Relaxed structures from a DFT study of one Pt atom on free-standing monolayer 1H-TaS2 with one Ta vacancy

They can include metastable forms and reference structures, such as a clean host or a free molecule. Learned potentials proposed many of the starting structures, and made any amorphous part.

A slab (PtS32Ta15), relaxed in rev-vdW-DF2:
48
Lattice="13.3021 0 0 -6.6511 11.52 0 0 0 17" pbc="T T F"
S 6.633 1.934 6.678
S 3.318 1.979 6.716
S 5.007 4.82 6.706
S 1.673 4.881 6.726
S 8.32 4.856 6.678
S -3.314 7.712 6.735
S 3.288 7.678 6.726
S 6.624 7.704 6.716
S -1.658 10.58 6.735
S -0.007 7.715 6.812
S 0.037 2.007 6.906
S -1.686 4.776 6.869
S 4.959 10.532 6.906
S 1.7 10.639 6.869
S -5.136 10.677 7.223
S 10.052 1.908 7.282
Ta 8.157 3.002 8.194
Ta 6.623 0.056 8.329
Ta 3.48 0.174 8.309
Ta 5.019 2.934 8.288
Ta 1.65 3.013 8.299
Ta 3.339 5.783 8.274
Ta 6.647 5.753 8.288
Ta 9.941 5.803 8.329
Ta 8.267 8.466 8.309
Ta 4.894 8.631 8.299
Ta -1.695 8.69 8.329
Ta 0.034 5.752 8.354
Ta 1.714 8.662 8.354
Ta -1.392 2.967 8.579
Ta 3.413 11.289 8.579
S -5.337 10.793 9.355
S 3.342 1.99 9.886
S 6.698 1.967 9.867
S 5.015 4.816 9.86
S 8.323 4.783 9.867
S 1.738 4.919 9.899
S 3.287 7.603 9.899
S -3.345 7.741 9.912
S -0.024 7.725 9.868
S 6.625 7.678 9.886
S -1.698 10.594 9.912
S -1.712 4.966 9.956
S 1.522 10.567 9.956
Pt 12.662 0.401 10.052
S 10.66 1.557 10.322
S 0.271 2.511 10.316
S 4.639 10.077 10.316

A slab (PtS32Ta15), relaxed in rev-vdW-DF2:
48
Lattice="13.3021 0 0 -6.6511 11.52 0 0 0 17" pbc="T T F"
S 4.737 10.416 6.669
S 3.293 7.614 6.947
S 6.682 1.938 7.016
S 10.05 1.948 6.985
S -1.636 4.806 7.037
S 1.685 4.755 7.048
S 5.02 4.822 7.011
S 8.359 4.834 6.977
S -3.311 7.705 7.036
S 6.71 7.74 6.986
S 1.583 10.568 6.951
S 0.016 1.881 7.121
S 3.342 1.928 7.114
S -0.016 7.675 7.058
S -5.022 10.597 7.12
S -1.696 10.602 7.05
Ta 4.965 8.738 8.41
Ta 3.411 11.444 8.398
Ta 8.348 2.941 8.549
Ta 1.73 8.676 8.521
Ta 6.665 0.007 8.572
Ta -1.599 2.901 8.616
Ta 5.044 2.922 8.605
Ta 0.031 5.718 8.605
Ta -3.307 5.772 8.582
Ta 3.343 5.773 8.569
Ta 6.709 5.771 8.55
Ta -4.943 8.689 8.619
Ta -1.689 8.682 8.608
Ta 1.66 2.891 8.676
Ta -3.325 11.506 8.676
Pt 0.421 0.248 8.855
S 5.065 10.605 9.976
S 6.729 1.937 10.131
S 10.017 1.864 10.056
S 8.336 4.821 10.143
S 5.039 4.863 10.136
S 0.051 7.712 10.095
S 3.399 7.73 10.071
S 6.622 7.753 10.065
S 1.747 10.599 10.064
S 3.406 1.965 10.197
S -1.651 4.83 10.169
S 1.725 4.86 10.185
S -3.298 7.68 10.173
S -1.587 10.588 10.187
S 0.026 2.071 10.328
S -4.854 10.513 10.331

A slab (PtS32Ta15), relaxed in rev-vdW-DF2:
48
Lattice="13.3021 0 0 -6.6511 11.52 0 0 0 17" pbc="T T F"
S 3.279 1.999 6.846
S -3.199 7.574 6.777
S 6.559 7.681 6.846
S -1.508 10.503 6.777
S 6.679 1.936 6.907
S 4.97 4.811 6.949
S 8.314 4.768 6.907
S 0.044 7.655 6.916
S -4.87 10.492 6.927
S -0.021 1.947 7.047
S 9.966 1.926 6.99
S -1.638 4.766 6.989
S 1.642 4.787 6.972
S 3.327 7.704 6.972
S 1.705 10.556 6.988
S 4.954 10.565 7.045
Ta 3.605 0.075 8.249
Ta 8.388 8.36 8.249
Ta -1.634 8.623 8.428
Ta 6.632 0.033 8.48
Ta 5.017 2.846 8.468
Ta 8.295 2.891 8.516
Ta 0.016 5.803 8.538
Ta 3.303 5.773 8.514
Ta 6.695 5.752 8.468
Ta 9.938 5.76 8.48
Ta 1.633 8.604 8.539
Ta 9.913 0.023 8.595
Ta 1.656 2.91 8.556
Ta 11.586 2.923 8.596
Ta 4.958 8.632 8.556
Pt 12.687 0.354 8.72
S -5.17 10.665 9.032
S 3.322 1.833 9.999
S 4.998 4.795 10.025
S -3.332 7.727 9.99
S 6.724 7.727 9.999
S -1.707 10.541 9.99
S 6.629 1.926 10.067
S 1.66 4.805 10.106
S 8.298 4.815 10.068
S -1.692 4.861 10.09
S -0.052 7.71 10.089
S 3.32 7.68 10.106
S 1.595 10.555 10.089
S 9.901 1.963 10.151
S -0.021 2.091 10.222
S 4.829 10.492 10.223

A slab (PtS32Ta15), relaxed in rev-vdW-DF2:
48
Lattice="13.3021 0 0 -6.6511 11.52 0 0 0 17" pbc="T T F"
S -4.709 10.399 6.667
S 3.271 1.928 6.987
S 6.636 1.925 7.015
S 1.661 4.791 7.038
S 4.965 4.813 6.972
S 8.301 4.811 7.015
S -3.274 7.6 6.95
S 3.333 7.686 7.037
S 6.617 7.724 6.987
S -1.567 10.554 6.951
S 0.011 1.863 7.122
S 9.978 1.919 7.122
S -1.664 4.741 7.051
S 0.038 7.658 7.059
S 1.713 10.59 7.052
S 5.044 10.579 7.123
Ta -4.941 8.736 8.41
Ta -3.385 11.43 8.409
Ta -1.705 8.664 8.522
Ta 1.629 2.884 8.619
Ta 4.965 2.924 8.552
Ta 8.265 2.908 8.606
Ta 0.002 5.697 8.607
Ta 3.347 5.747 8.584
Ta -3.32 5.761 8.57
Ta 6.603 5.759 8.552
Ta 1.718 8.668 8.607
Ta 4.968 8.666 8.619
Ta 0.002 11.515 8.57
Ta -1.626 2.876 8.678
Ta 3.348 11.49 8.678
Pt 12.897 0.235 8.858
S -5.043 10.592 9.982
S 3.304 1.846 10.066
S 6.592 1.921 10.134
S 8.283 4.851 10.134
S -3.375 7.719 10.07
S -0.027 7.695 10.093
S 6.704 7.736 10.067
S -1.722 10.583 10.07
S 9.914 1.956 10.192
S -1.704 4.846 10.184
S 1.674 4.815 10.172
S 4.988 4.8 10.152
S 3.318 7.663 10.173
S 1.603 10.572 10.184
S -0.002 2.053 10.333
S 4.873 10.495 10.332

A slab (PtS32Ta15), relaxed in rev-vdW-DF2:
48
Lattice="13.3021 0 0 -6.6511 11.52 0 0 0 17" pbc="T T F"
S 3.348 1.928 6.747
S -1.626 10.587 6.745
S 9.931 1.924 6.752
S 6.639 2.01 6.777
S -1.668 4.843 6.755
S 1.642 4.843 6.759
S 4.999 4.888 6.78
S 8.268 4.895 6.786
S -3.363 7.683 6.84
S -0.015 7.683 6.818
S 3.335 7.683 6.847
S -4.934 10.587 6.84
S 1.599 10.587 6.751
S 6.636 7.818 6.921
S 4.91 10.576 6.85
S -0.014 1.774 7.148
Ta 6.635 0.052 8.309
Ta 1.84 2.988 8.335
Ta 4.962 2.97 8.34
Ta 8.304 2.973 8.339
Ta 11.437 2.993 8.336
Ta -1.7 8.695 8.349
Ta -3.296 11.457 8.299
Ta 3.276 11.455 8.302
Ta -0.012 5.742 8.361
Ta 3.324 5.731 8.371
Ta 9.954 5.733 8.365
Ta 6.62 5.823 8.383
Ta 1.668 8.689 8.353
Ta -4.901 8.8 8.426
Ta 4.873 8.781 8.441
S -0.015 1.594 9.262
S 3.334 1.914 9.904
S 9.938 1.915 9.9
S 6.639 1.985 9.878
S -1.657 4.803 9.949
S 1.623 4.801 9.948
S 8.281 4.861 9.943
S -3.286 7.648 9.925
S 3.254 7.646 9.935
S -0.017 7.688 9.887
S -1.587 10.605 9.898
S 1.552 10.605 9.896
S 4.989 4.851 9.954
S 6.642 7.813 9.972
Pt 6.627 10.948 9.971
S -4.482 10.453 10.246
S 4.435 10.459 10.255

A slab (PtS32Ta15), relaxed in rev-vdW-DF2:
48
Lattice="13.3021 0 0 -6.6511 11.52 0 0 0 17" pbc="T T F"
S 3.301 1.904 6.933
S 6.636 1.918 6.944
S 9.989 1.909 6.936
S -1.659 4.793 6.921
S 1.642 4.809 6.936
S 4.986 4.796 6.925
S 8.307 4.805 6.948
S -3.329 7.689 6.929
S -0.002 7.678 6.924
S 3.305 7.686 6.933
S 6.648 7.702 6.934
S -1.673 10.547 6.934
S 1.665 10.549 6.922
S -0.002 1.916 6.974
S -5 10.562 6.964
S 4.985 10.558 6.976
Ta 9.925 0.007 8.5
Ta 1.694 2.907 8.5
Ta 4.982 2.899 8.5
Ta 8.3 2.878 8.5
Ta 11.608 2.912 8.5
Ta 3.337 5.75 8.5
Ta 6.625 5.749 8.5
Ta -3.316 5.762 8.5
Ta -0.028 5.778 8.5
Ta -1.649 8.618 8.5
Ta 1.635 8.642 8.5
Ta 4.976 8.592 8.5
Ta 8.325 8.612 8.5
Ta -3.299 11.518 8.5
Ta 0.004 11.513 8.5
Pt 6.65 11.517 8.5
S -0.002 1.916 10.026
S -4.999 10.562 10.037
S 4.986 10.559 10.025
S 3.301 1.904 10.067
S 6.636 1.918 10.056
S 9.988 1.909 10.064
S -1.659 4.793 10.079
S 1.642 4.809 10.064
S 4.986 4.796 10.075
S 8.307 4.805 10.052
S -3.329 7.689 10.071
S -0.002 7.678 10.076
S 3.305 7.686 10.067
S 6.648 7.702 10.067
S -1.673 10.547 10.066
S 1.665 10.549 10.078

A slab (S32Ta15, net moment 1.1 μB), relaxed in rev-vdW-DF2:
47
Lattice="13.3021 0 0 -6.6511 11.52 0 0 0 17" pbc="T T F"
S 0.001 2.031 6.849
S -4.893 10.512 6.84
S 4.898 10.514 6.849
S 6.643 1.92 6.937
S -1.684 4.815 6.943
S 1.689 4.811 6.934
S 4.988 4.808 6.924
S 8.316 4.818 6.937
S -3.33 7.671 6.938
S 3.335 7.663 6.935
S -1.651 10.579 6.938
S 1.646 10.582 6.944
S 3.297 1.907 6.969
S 9.991 1.919 6.982
S 0.005 7.684 6.995
S 6.654 7.722 6.97
Ta -1.528 2.852 8.5
Ta 1.56 2.865 8.5
Ta 4.975 2.903 8.5
Ta 8.292 2.9 8.501
Ta 0.013 5.685 8.5
Ta -3.317 5.777 8.5
Ta 3.334 5.762 8.5
Ta 6.631 5.771 8.501
Ta -1.718 8.679 8.5
Ta 1.74 8.677 8.501
Ta 4.956 8.747 8.501
Ta -4.95 8.77 8.5
Ta -3.413 11.432 8.5
Ta 3.424 11.428 8.501
Ta -0.004 11.515 8.5
S 3.297 1.907 10.03
S 9.991 1.919 10.019
S 0.005 7.684 10.005
S 6.654 7.722 10.031
S 6.642 1.919 10.064
S -1.684 4.815 10.057
S 1.689 4.811 10.065
S 4.988 4.807 10.077
S 8.316 4.818 10.064
S -3.33 7.671 10.062
S 3.335 7.662 10.066
S -1.651 10.579 10.062
S 1.645 10.581 10.058
S 0.001 2.031 10.151
S -4.892 10.512 10.16
S 4.899 10.514 10.152
